Relaxed crystal structures

Ti3Si (I-4), relaxed in r2SCAN:
{"group": "I-4", "cell": {"a": 10.122, "c": 5.082}, "sites": [["Ti", "8g", 0.0822, 0.1093, 0.2244], ["Ti", "8g", 0.3578, 0.028, 0.9802], ["Ti", "8g", 0.1847, 0.2179, 0.7543], ["Si", "8g", 0.292, 0.038, 0.4734]]}

Ti3Si (Pnma), relaxed in r2SCAN:
{"group": "Pnma", "cell": {"a": 6.451, "b": 7.882, "c": 5.191}, "sites": [["Ti", "4c", 0.0227, 0.25, 0.8835], ["Ti", "8d", 0.1854, 0.0393, 0.3596], ["Si", "4c", 0.8872, 0.25, 0.4121]]}
